Relaxed structures from a DFT study of interstitial H at the intrinsic stacking fault on (111) in ZnTe (F-43m)

They can include metastable forms and reference structures, such as a clean host or a free molecule. Learned potentials proposed many of the starting structures, and made any amorphous part.

A guest at one site (HTe96Zn96, charge +1), relaxed in r2SCAN:
193
Lattice="12.9704 -7.4884 0 0 14.9769 0 0 0 28.2747" pbc="T T T"
H 0 0.001 1.338
Te 6.487 -3.743 2.633
Te 10.797 -3.733 2.629
Te 4.338 0.008 2.629
Te 8.647 0.002 2.63
Te 6.485 3.746 2.633
Te 10.808 3.731 2.629
Te 2.175 3.755 2.629
Te 0.001 7.492 2.633
Te 4.324 7.49 2.63
Te 8.633 7.497 2.629
Te 2.164 11.219 2.629
Te 0 0.002 3.023
Zn 8.64 -4.986 3.537
Zn 6.499 -1.252 3.528
Zn 10.808 -1.232 3.528
Zn 4.332 2.503 3.537
Zn 8.636 2.49 3.528
Zn 6.473 6.237 3.528
Zn 2.164 6.257 3.528
Zn 0.001 9.978 3.537
Zn 4.336 9.978 3.528
Zn 2.3 -1.325 3.599
Zn 0.001 2.656 3.599
Zn 10.672 6.163 3.6
Te 8.644 -4.988 6.172
Te 2.177 -1.255 6.218
Te 6.488 -1.246 6.168
Te 10.808 -1.244 6.168
Te 0.001 2.515 6.218
Te 4.328 2.5 6.172
Te 8.646 2.496 6.168
Te 2.163 6.244 6.168
Te 6.483 6.242 6.168
Te 10.794 6.234 6.218
Te 0 9.982 6.172
Te 4.325 9.985 6.168
Zn 10.793 -6.229 7.076
Zn 4.352 -2.51 7.082
Zn 8.649 -2.49 7.06
Zn 6.488 1.247 7.06
Zn 10.805 1.249 7.06
Zn 2.178 1.259 7.076
Zn 0.001 5.026 7.082
Zn 4.322 4.998 7.06
Zn 8.62 4.978 7.082
Zn 2.166 8.738 7.06
Zn 6.483 8.735 7.06
Zn 0.001 12.464 7.076
Te 10.807 -6.237 9.709
Te 4.33 -2.498 9.713
Te 8.648 -2.494 9.698
Te 6.486 1.249 9.698
Te 2.164 1.251 9.709
Te 10.808 1.25 9.698
Te 0 5.001 9.713
Te 4.323 4.995 9.698
Te 8.641 4.991 9.713
Te 2.163 8.739 9.698
Te 6.485 8.738 9.698
Te 0 12.481 9.709
Zn 6.493 -3.746 10.595
Zn 10.807 -3.738 10.592
Zn 0.001 0.002 10.593
Zn 4.328 0.002 10.592
Zn 8.647 0.002 10.589
Zn 6.479 3.742 10.595
Zn 10.807 3.743 10.592
Zn 2.164 3.75 10.592
Zn 0 7.498 10.595
Zn 4.324 7.49 10.589
Zn 8.643 7.49 10.592
Zn 2.165 11.231 10.592
Te 6.488 -3.744 13.243
Te 10.809 -3.742 13.241
Te 0 0.002 13.241
Te 4.324 0.002 13.241
Te 8.647 0.002 13.239
Te 2.162 3.747 13.241
Te 6.483 3.745 13.243
Te 10.809 3.746 13.241
Te 0 7.493 13.243
Te 4.324 7.49 13.239
Te 8.647 7.491 13.241
Te 2.162 11.234 13.241
Zn 10.808 -6.238 14.13
Zn 4.325 -2.495 14.127
Zn 8.648 -2.493 14.13
Zn 6.486 1.249 14.13
Zn 2.162 1.25 14.13
Zn 10.807 1.25 14.13
Zn 0 4.995 14.127
Zn 4.323 4.995 14.13
Zn 8.646 4.994 14.127
Zn 2.163 8.738 14.13
Zn 6.485 8.737 14.13
Zn 0 12.482 14.13
Te 10.809 -6.238 16.782
Te 4.323 -2.493 16.78
Te 8.647 -2.493 16.783
Te 10.809 1.25 16.783
Te 2.163 1.25 16.782
Te 6.486 1.25 16.783
Te 0.001 4.994 16.78
Te 4.324 4.995 16.783
Te 8.648 4.995 16.779
Te 2.163 8.738 16.783
Te 6.485 8.739 16.783
Te 0.001 12.483 16.782
Zn 6.484 -3.741 17.658
Zn 10.81 -3.741 17.66
Zn 0.001 0.002 17.66
Zn 4.325 0.002 17.66
Zn 8.648 0.002 17.663
Zn 2.162 3.747 17.66
Zn 6.488 3.747 17.658
Zn 10.809 3.746 17.66
Zn 0.001 7.489 17.658
Zn 4.324 7.491 17.663
Zn 8.647 7.49 17.66
Zn 2.163 11.235 17.66
Te 6.481 -3.739 20.306
Te 10.809 -3.741 20.308
Te 0.001 0.002 20.309
Te 4.325 0.002 20.308
Te 8.647 0.002 20.31
Te 2.163 3.747 20.308
Te 6.491 3.749 20.306
Te 10.809 3.745 20.308
Te 0.001 7.485 20.306
Te 4.324 7.491 20.31
Te 8.646 7.491 20.308
Te 2.163 11.234 20.308
Zn 8.643 -4.987 21.168
Zn 2.163 -1.246 21.176
Zn 6.487 -1.245 21.183
Zn 10.808 -1.245 21.183
Zn 0.001 2.499 21.175
Zn 4.329 2.501 21.168
Zn 8.648 2.497 21.183
Zn 2.164 6.243 21.183
Zn 6.485 6.243 21.183
Zn 10.808 6.242 21.176
Zn 0.001 9.981 21.168
Zn 4.324 9.986 21.183
Te 8.63 -4.98 23.821
Te 2.165 -1.247 23.832
Te 6.487 -1.245 23.837
Te 10.807 -1.245 23.837
Te 0.001 2.501 23.832
Te 4.342 2.509 23.821
Te 8.648 2.496 23.837
Te 2.164 6.243 23.837
Te 6.484 6.244 23.837
Te 10.807 6.241 23.832
Te 0.001 9.966 23.821
Te 4.324 9.985 23.837
Zn 10.787 -6.225 24.662
Zn 4.33 -2.497 24.703
Zn 8.649 -2.49 24.715
Zn 6.489 1.248 24.715
Zn 10.806 1.249 24.715
Zn 2.185 1.263 24.661
Zn 0.001 5.001 24.703
Zn 4.323 4.998 24.715
Zn 8.642 4.991 24.703
Zn 2.166 8.738 24.715
Zn 6.483 8.736 24.715
Zn 0.001 12.457 24.661
Te 10.753 -6.206 27.336
Te 2.219 1.283 27.336
Te 0.001 12.417 27.336
Te 4.341 -2.504 27.36
Te 8.649 -2.493 27.37
Te 6.486 1.248 27.37
Te 10.807 1.251 27.37
Te 0.001 5.014 27.36
Te 4.322 4.995 27.37
Te 8.63 4.985 27.36
Te 2.164 8.74 27.37
Te 6.486 8.736 27.37
Zn 0.001 0.002 27.605
Zn 6.5 -3.75 28.263
Zn 10.825 -3.701 28.256
Zn 4.352 -0.032 28.256
Zn 8.648 0.002 28.258
Zn 6.472 3.738 28.263
Zn 10.766 3.739 28.256
Zn 2.147 3.787 28.256
Zn 0.001 7.507 28.263
Zn 4.324 7.49 28.258
Zn 8.62 7.457 28.256
Zn 2.206 11.228 28.256

A guest at one site (HTe96Zn96, charge +1), relaxed in r2SCAN:
193
Lattice="12.9704 -7.4884 0 0 14.9769 0 0 0 28.2747" pbc="T T T"
Te 6.49 -3.741 2.624
Te 10.811 -3.738 2.62
Te 0.004 0.004 2.622
Te 4.33 0.002 2.623
Te 8.652 0.003 2.624
Te 10.816 3.746 2.62
Te 2.166 3.751 2.623
Te 6.5 3.754 2.612
Te 0.004 7.492 2.624
Te 4.328 7.493 2.624
Te 8.651 7.495 2.62
Te 2.167 11.233 2.62
Zn 8.652 -4.987 3.496
Zn 2.166 -1.249 3.484
Zn 6.493 -1.246 3.497
Zn 10.814 -1.243 3.497
Zn 0.001 2.502 3.484
Zn 4.34 2.507 3.462
Zn 8.655 2.5 3.493
Zn 2.166 6.248 3.497
Zn 6.491 6.247 3.493
Zn 10.81 6.243 3.483
Zn 0.006 9.988 3.496
Zn 4.329 9.988 3.497
Te 12.964 -4.979 6.148
Te 4.366 2.522 6.123
Te 8.66 2.501 6.149
Te 10.8 6.236 6.142
Te 6.495 6.251 6.149
Te 2.169 13.718 6.148
Te 8.653 -4.986 6.152
Te 6.496 -1.248 6.154
Te 10.814 -1.244 6.152
Te 2.166 6.252 6.154
Te 0.008 9.988 6.152
Te 4.329 9.989 6.152
Zn 2.184 1.262 6.862
Zn 4.343 -2.497 7.029
Zn 8.66 -2.493 7.038
Zn 6.51 1.243 7.022
Zn 10.816 1.251 7.03
Zn 0.008 5.011 7.029
Zn 4.331 5.018 7.022
Zn 8.64 4.99 7.038
Zn 12.956 5 6.999
Zn 2.17 8.747 7.038
Zn 6.491 8.743 7.03
Zn 10.808 8.722 6.999
Te 2.484 1.435 9.56
Te 8.651 -2.499 9.69
Te 12.96 -2.487 9.685
Te 10.816 1.231 9.681
Te 6.538 1.263 9.678
Te 12.965 4.927 9.67
Te 4.362 5.032 9.678
Te 8.653 4.997 9.689
Te 2.16 8.744 9.69
Te 6.473 8.753 9.681
Te 10.748 8.767 9.67
Te 4.325 12.469 9.685
H 1.108 0.641 10.121
Zn 6.496 -3.742 10.595
Zn 10.807 -3.717 10.624
Zn 4.479 -0.066 10.627
Zn 8.675 -0.014 10.595
Zn 10.78 3.701 10.592
Zn 6.501 3.755 10.598
Zn 2.181 3.914 10.627
Zn 0.006 7.499 10.595
Zn 4.324 7.522 10.595
Zn 8.594 7.487 10.593
Zn 2.183 11.219 10.624
Zn 12.439 7.183 10.799
Te 4.333 -0.01 13.248
Te 8.645 -0.004 13.242
Te 12.967 0.001 13.243
Te 6.482 3.744 13.242
Te 10.798 3.735 13.242
Te 2.157 3.76 13.248
Te 4.318 7.491 13.242
Te 8.633 7.486 13.242
Te 6.484 11.231 13.243
Te 10.804 -3.745 13.259
Te 12.944 7.474 13.311
Te 2.158 11.231 13.259
Zn 8.637 -2.494 14.15
Zn 10.804 1.24 14.147
Zn 2.191 1.266 14.122
Zn 6.496 1.254 14.148
Zn 4.333 5.001 14.148
Zn 8.642 4.99 14.147
Zn 2.158 8.728 14.15
Zn 6.475 8.738 14.147
Zn 12.957 -2.484 14.155
Zn 12.957 4.951 14.175
Zn 10.765 8.747 14.175
Zn 4.326 12.465 14.155
Te 8.641 -2.496 16.793
Te 12.965 -2.496 16.796
Te 2.153 1.244 16.769
Te 6.482 1.248 16.79
Te 10.804 1.245 16.791
Te 4.321 4.991 16.79
Te 8.643 4.991 16.791
Te 12.964 4.982 16.809
Te 2.158 8.733 16.793
Te 6.479 8.735 16.791
Te 10.795 8.738 16.809
Te 4.32 12.478 16.796
Zn 10.802 -3.738 17.689
Zn 4.319 0 17.675
Zn 8.643 -0.001 17.683
Zn 12.966 0.001 17.685
Zn 2.159 3.742 17.675
Zn 6.483 3.744 17.682
Zn 10.797 3.736 17.689
Zn 4.319 7.487 17.683
Zn 8.633 7.484 17.689
Zn 12.963 7.485 17.678
Zn 2.163 11.225 17.689
Zn 6.483 11.23 17.685
Te 10.806 -3.743 20.325
Te 0 0.001 20.316
Te 4.319 0.002 20.313
Te 8.644 0 20.321
Te 12.967 0 20.322
Te 2.16 3.741 20.314
Te 6.483 3.744 20.32
Te 10.805 3.743 20.325
Te 4.321 7.487 20.321
Te 8.643 7.488 20.325
Te 2.161 11.231 20.325
Te 6.483 11.232 20.322
Zn 8.644 -4.992 21.204
Zn 2.161 -1.248 21.2
Zn 6.481 -1.247 21.198
Zn 10.805 -1.246 21.204
Zn -0.001 2.497 21.2
Zn 4.322 2.496 21.2
Zn 8.643 2.495 21.204
Zn 12.968 2.495 21.204
Zn 2.16 6.238 21.198
Zn 6.482 6.239 21.204
Zn 10.808 6.241 21.199
Zn 4.323 9.982 21.204
Te 8.647 -4.991 23.847
Te 2.163 -1.246 23.844
Te 6.484 -1.246 23.843
Te 10.808 -1.246 23.847
Te 0.001 2.498 23.844
Te 4.324 2.497 23.844
Te 8.647 2.497 23.847
Te 2.162 6.24 23.843
Te 6.485 6.241 23.847
Te 10.811 6.243 23.843
Te 0 9.986 23.847
Te 4.324 9.985 23.847
Zn 10.81 -6.238 24.722
Zn 4.324 -2.495 24.722
Zn 8.646 -2.494 24.722
Zn 2.163 1.25 24.723
Zn 6.485 1.249 24.722
Zn 10.809 1.25 24.724
Zn 0 4.994 24.722
Zn 4.323 4.993 24.722
Zn 8.65 4.995 24.719
Zn 2.162 8.736 24.722
Zn 6.486 8.737 24.724
Zn 0.002 12.483 24.722
Te 10.812 -6.237 27.37
Te 4.327 -2.494 27.37
Te 8.648 -2.493 27.371
Te 2.165 1.251 27.371
Te 6.488 1.25 27.37
Te 10.811 1.25 27.372
Te 0.002 4.996 27.37
Te 4.326 4.995 27.37
Te 8.653 4.997 27.367
Te 2.164 8.738 27.371
Te 6.487 8.739 27.372
Te 0.004 12.484 27.37
Zn 6.488 -3.742 28.246
Zn 10.811 -3.741 28.242
Zn 0.004 0.003 28.242
Zn 4.327 0.002 28.243
Zn 8.649 0.003 28.246
Zn 2.164 3.748 28.243
Zn 6.492 3.749 28.235
Zn 10.813 3.747 28.242
Zn 0.003 7.491 28.246
Zn 4.326 7.491 28.246
Zn 8.65 7.493 28.242
Zn 2.165 11.234 28.242

A guest at one site (HTe96Zn96, charge +1), relaxed in r2SCAN:
193
Lattice="12.9704 -7.4884 0 0 14.9769 0 0 0 28.2747" pbc="T T T"
Te 12.968 -7.488 2.618
Te 6.485 -3.745 2.622
Te 10.792 -3.732 2.606
Te 4.327 0 2.618
Te 8.649 0.003 2.622
Te 2.162 3.749 2.618
Te 10.81 3.744 2.622
Te 6.504 3.756 2.606
Te -0.001 7.49 2.622
Te 4.326 7.491 2.622
Te 8.646 7.491 2.622
Te 2.162 11.214 2.606
Zn 12.948 -4.978 3.446
Zn 4.347 2.511 3.446
Zn 2.163 13.704 3.446
Zn 6.491 -1.25 3.489
Zn 10.81 -1.243 3.501
Zn 8.651 2.495 3.501
Zn 12.968 2.496 3.501
Zn 2.163 6.248 3.489
Zn 6.485 6.246 3.501
Zn 10.804 6.239 3.489
Zn 4.328 9.985 3.501
Zn 8.645 9.984 3.501
Te 12.914 -4.958 6.121
Te 6.503 -1.257 6.146
Te 4.381 2.53 6.121
Te 10.792 6.232 6.146
Te 2.162 6.262 6.146
Te 2.163 13.665 6.121
Te 8.648 -4.992 6.155
Te 10.811 -1.246 6.155
Te 8.648 2.496 6.155
Te 6.485 6.243 6.155
Te -0.001 9.987 6.155
Te 4.326 9.987 6.155
Zn 2.162 1.249 6.387
Zn 4.367 -2.502 7.042
Zn 8.662 -2.503 7.05
Zn 6.514 1.216 7.042
Zn 10.81 1.25 7.043
Zn 0.016 5.035 7.042
Zn 4.309 5.035 7.042
Zn 8.634 4.986 7.05
Zn 12.928 4.986 7.042
Zn 6.486 8.738 7.043
Zn 10.781 8.704 7.042
Zn 2.163 8.754 7.05
H 2.162 1.249 8.394
Te 10.795 -6.231 9.689
Te 8.648 -2.495 9.694
Te 12.958 -2.486 9.689
Te 10.809 1.25 9.689
Te 6.5 1.257 9.689
Te 4.338 5.002 9.689
Te 8.647 4.994 9.694
Te 2.162 8.739 9.694
Te 6.486 8.738 9.689
Te 0 12.466 9.689
Te 4.325 12.466 9.689
Te 2.162 1.249 10.079
Zn 10.801 -3.738 10.605
Zn 8.661 -0.003 10.593
Zn 12.968 0.015 10.593
Zn 10.799 3.736 10.593
Zn 6.495 3.751 10.605
Zn 4.327 7.503 10.593
Zn 8.635 7.486 10.593
Zn 2.163 11.224 10.605
Zn 6.496 11.225 10.593
Zn 4.462 -0.078 10.661
Zn 2.162 3.904 10.661
Zn 12.834 7.411 10.661
Te 6.488 -3.745 13.241
Te 10.809 -3.743 13.248
Te 8.65 0.001 13.241
Te 6.486 3.746 13.248
Te 10.807 3.744 13.241
Te 0 7.493 13.241
Te 4.325 7.493 13.241
Te 8.645 7.489 13.241
Te 2.162 11.234 13.248
Te 4.34 -0.008 13.287
Te 2.162 3.764 13.287
Te 12.955 7.481 13.288
Zn 8.645 -2.493 14.143
Zn 10.809 1.249 14.142
Zn 8.65 4.995 14.143
Zn 2.162 8.735 14.143
Zn 6.486 8.738 14.142
Zn 12.953 -2.479 14.16
Zn 2.162 1.25 14.159
Zn 6.508 1.257 14.16
Zn 4.342 5.009 14.16
Zn 12.967 4.97 14.16
Zn 10.787 8.746 14.16
Zn 4.328 12.459 14.16
Te 10.805 -6.236 16.801
Te 8.646 -2.494 16.79
Te 12.967 -2.492 16.801
Te 2.162 1.25 16.797
Te 10.809 1.25 16.788
Te 6.491 1.252 16.801
Te 4.329 4.997 16.801
Te 8.649 4.995 16.79
Te 2.163 8.736 16.79
Te 6.486 8.738 16.788
Te 0 12.477 16.801
Te 4.325 12.477 16.801
Zn 6.49 -3.746 17.682
Zn 10.804 -3.74 17.686
Zn 4.329 -0.001 17.68
Zn 8.653 0 17.682
Zn 6.491 3.749 17.686
Zn 10.806 3.742 17.682
Zn 2.163 3.751 17.68
Zn 0 7.495 17.682
Zn 4.325 7.495 17.682
Zn 8.643 7.489 17.682
Zn 12.967 7.488 17.68
Zn 2.163 11.228 17.686
Te 6.487 -3.744 20.321
Te 10.808 -3.742 20.324
Te 0.001 0.002 20.319
Te 4.324 0.002 20.319
Te 8.649 0.001 20.321
Te 2.163 3.745 20.319
Te 6.487 3.746 20.324
Te 10.808 3.745 20.321
Te 0 7.491 20.321
Te 4.325 7.491 20.321
Te 8.646 7.49 20.321
Te 2.162 11.233 20.324
Zn 8.647 -4.992 21.201
Zn 2.163 -1.247 21.199
Zn 6.487 -1.247 21.197
Zn 10.81 -1.246 21.201
Zn 0.001 2.498 21.199
Zn 4.325 2.498 21.199
Zn 8.648 2.497 21.201
Zn 2.163 6.243 21.197
Zn 6.485 6.243 21.201
Zn 10.809 6.242 21.197
Zn 0 9.986 21.201
Zn 4.325 9.986 21.201
Te 8.647 -4.991 23.846
Te 2.163 -1.247 23.844
Te 6.485 -1.246 23.841
Te 10.809 -1.246 23.846
Te 0.001 2.498 23.844
Te 4.324 2.498 23.844
Te 8.648 2.498 23.846
Te 2.163 6.241 23.841
Te 6.486 6.242 23.846
Te 10.811 6.243 23.841
Te 0.001 9.986 23.846
Te 4.325 9.986 23.846
Zn 10.809 -6.239 24.718
Zn 4.325 -2.494 24.718
Zn 8.646 -2.493 24.717
Zn 2.163 1.25 24.718
Zn 6.486 1.249 24.718
Zn 10.81 1.25 24.721
Zn 0.001 4.994 24.718
Zn 4.324 4.994 24.718
Zn 8.65 4.995 24.717
Zn 2.163 8.736 24.716
Zn 6.486 8.738 24.721
Zn 0 12.482 24.718
Te 10.808 -6.239 27.368
Te 4.325 -2.496 27.368
Te 8.643 -2.492 27.365
Te 2.163 1.25 27.368
Te 6.487 1.25 27.368
Te 10.809 1.25 27.37
Te 0 4.995 27.368
Te 4.325 4.995 27.368
Te 8.653 4.997 27.365
Te 2.163 8.732 27.365
Te 6.486 8.738 27.37
Te 0 12.481 27.368
Zn 6.486 -3.744 28.243
Zn 10.804 -3.74 28.228
Zn 0 0.001 28.236
Zn 4.325 0.001 28.236
Zn 8.649 0.002 28.243
Zn 2.163 3.747 28.236
Zn 6.491 3.749 28.228
Zn 10.81 3.745 28.243
Zn 0 7.49 28.243
Zn 4.326 7.49 28.243
Zn 8.647 7.491 28.243
Zn 2.163 11.228 28.228

A guest at one site (HTe96Zn96, charge +1), relaxed in r2SCAN:
193
Lattice="12.9704 -7.4884 0 0 14.9769 0 0 0 28.2747" pbc="T T T"
Te 6.485 -3.744 2.63
Te 10.809 -3.745 2.632
Te 0 0.001 2.631
Te 4.324 0.001 2.63
Te 8.648 0 2.631
Te 2.162 3.744 2.63
Te 6.486 3.744 2.632
Te 10.81 3.745 2.63
Te 0.001 7.487 2.631
Te 4.324 7.487 2.632
Te 8.647 7.488 2.631
Te 2.162 11.234 2.633
Zn 8.646 -4.992 3.507
Zn 2.162 -1.247 3.509
Zn 6.486 -1.248 3.508
Zn 10.809 -1.249 3.51
Zn 0.001 2.496 3.509
Zn 4.324 2.496 3.509
Zn 8.649 2.496 3.507
Zn 2.162 6.239 3.51
Zn 6.486 6.24 3.51
Zn 10.809 6.241 3.508
Zn 0 9.983 3.506
Zn 4.324 9.983 3.506
Te 6.487 -1.25 6.156
Te 10.81 -1.252 6.158
Te 0 2.494 6.157
Te 4.324 2.494 6.157
Te 8.65 2.495 6.155
Te 2.162 6.237 6.158
Te 6.485 6.237 6.158
Te 10.809 6.238 6.156
Te 0.001 9.98 6.153
Te 4.324 9.98 6.154
Te 8.645 9.983 6.155
Te 2.162 13.727 6.156
Zn 8.648 -2.499 7.031
Zn 2.163 1.246 7.029
Zn 6.489 1.247 7.026
Zn 10.81 1.245 7.03
Zn 0.002 4.989 7.033
Zn 4.323 4.989 7.033
Zn 8.647 4.99 7.031
Zn 2.163 8.734 7.029
Zn 6.486 8.733 7.03
Zn 10.807 8.736 7.026
Zn 0 12.475 7.023
Zn 4.325 12.475 7.023
Te 8.649 -2.5 9.683
Te 2.163 1.239 9.683
Te 6.492 1.248 9.677
Te 10.809 1.242 9.682
Te 0.002 4.988 9.688
Te 4.323 4.988 9.688
Te 8.647 4.988 9.683
Te 2.163 8.733 9.681
Te 6.486 8.731 9.682
Te 10.804 8.736 9.677
Te -0.001 12.468 9.674
Te 4.326 12.468 9.674
Zn 4.335 -0.013 10.531
Zn 12.961 7.475 10.531
Zn 10.81 -3.747 10.562
Zn 8.649 -0.006 10.561
Zn 2.163 3.736 10.556
Zn 6.486 3.742 10.562
Zn 10.806 3.737 10.558
Zn 0.002 7.487 10.558
Zn 4.324 7.487 10.558
Zn 8.647 7.483 10.561
Zn 2.163 11.228 10.559
Zn 6.489 11.226 10.558
Te 10.809 -3.745 13.231
Te 4.352 -0.025 13.198
Te 8.648 -0.005 13.226
Te 2.163 3.737 13.241
Te 6.487 3.743 13.231
Te 10.802 3.735 13.222
Te 0.003 7.493 13.224
Te 4.323 7.493 13.224
Te 8.648 7.483 13.226
Te 12.944 7.463 13.198
Te 2.163 11.229 13.225
Te 6.493 11.224 13.222
Zn 2.162 1.212 13.95
Zn 8.645 -2.497 14.118
Zn 12.968 -2.488 14.087
Zn 6.492 1.248 14.107
Zn 10.806 1.244 14.114
Zn 4.327 5.001 14.087
Zn 8.651 4.991 14.118
Zn 12.964 4.971 14.105
Zn 2.163 8.737 14.119
Zn 6.49 8.732 14.114
Zn 10.803 8.736 14.108
Zn 4.332 12.46 14.105
Te 2.163 0.884 16.664
Te 10.799 -6.234 16.773
Te 8.651 -2.492 16.778
Te 12.913 -2.452 16.766
Te 6.497 1.255 16.773
Te 10.792 1.257 16.774
Te 12.958 4.949 16.771
Te 4.383 5.036 16.766
Te 8.645 4.996 16.778
Te 2.163 8.735 16.779
Te 6.504 8.746 16.774
Te 4.337 12.439 16.771
H 2.159 2.478 17.2
Zn 6.512 -3.754 17.686
Zn 10.782 -3.755 17.707
Zn 4.461 -0.092 17.727
Zn 8.654 -0.005 17.683
Zn 12.949 0.055 17.685
Zn 6.514 3.734 17.707
Zn 10.784 3.734 17.686
Zn 12.835 7.396 17.726
Zn 4.348 7.544 17.685
Zn 8.643 7.484 17.683
Zn 2.163 11.221 17.688
Zn 2.163 4.377 17.893
Te 12.969 -7.485 20.337
Te 6.485 -3.736 20.323
Te 10.793 -3.729 20.332
Te 4.327 0.004 20.338
Te 8.646 0.009 20.321
Te 6.502 3.759 20.332
Te 10.811 3.752 20.323
Te -0.001 7.5 20.325
Te 4.326 7.5 20.324
Te 8.649 7.497 20.321
Te 2.162 11.235 20.322
Te 2.163 3.762 20.391
Zn 12.928 -4.987 21.219
Zn 6.499 -1.247 21.224
Zn 10.806 -1.229 21.219
Zn 4.368 2.502 21.219
Zn 8.66 2.499 21.221
Zn 10.797 6.241 21.224
Zn 6.489 6.259 21.219
Zn -0.001 9.996 21.218
Zn 4.326 9.996 21.218
Zn 8.635 9.987 21.221
Zn 2.162 13.72 21.218
Zn 2.163 6.29 21.255
Te 8.646 -4.987 23.857
Te 2.162 -1.244 23.853
Te 6.487 -1.243 23.858
Te 10.808 -1.241 23.855
Te 0 2.502 23.853
Te 4.324 2.502 23.854
Te 8.649 2.501 23.857
Te 6.487 6.248 23.855
Te 10.808 6.246 23.858
Te 2.162 6.256 23.878
Te 0 9.992 23.855
Te 4.325 9.992 23.855
Zn 10.806 -6.235 24.742
Zn 4.325 -2.491 24.741
Zn 8.648 -2.491 24.743
Zn 12.966 -2.489 24.742
Zn 2.162 1.251 24.738
Zn 6.489 1.253 24.742
Zn 10.81 1.255 24.744
Zn 4.329 4.999 24.742
Zn 8.647 4.997 24.743
Zn 6.485 8.743 24.744
Zn -0.001 12.486 24.741
Zn 2.162 8.756 24.751
Te 10.809 -6.237 27.381
Te 4.323 -2.492 27.38
Te 8.647 -2.493 27.381
Te 2.162 1.251 27.378
Te 6.486 1.251 27.381
Te 10.809 1.251 27.382
Te -0.001 4.994 27.381
Te 4.325 4.994 27.381
Te 8.647 4.995 27.381
Te 2.162 8.742 27.387
Te 6.485 8.739 27.382
Te 0.001 12.484 27.38
Zn 6.485 -3.741 28.262
Zn 10.808 -3.742 28.264
Zn 0 0.003 28.262
Zn 4.324 0.003 28.262
Zn 8.648 0.002 28.263
Zn 2.162 3.747 28.261
Zn 6.486 3.747 28.264
Zn 10.81 3.747 28.262
Zn 0 7.49 28.263
Zn 4.324 7.491 28.263
Zn 8.647 7.491 28.263
Zn 2.162 11.239 28.265
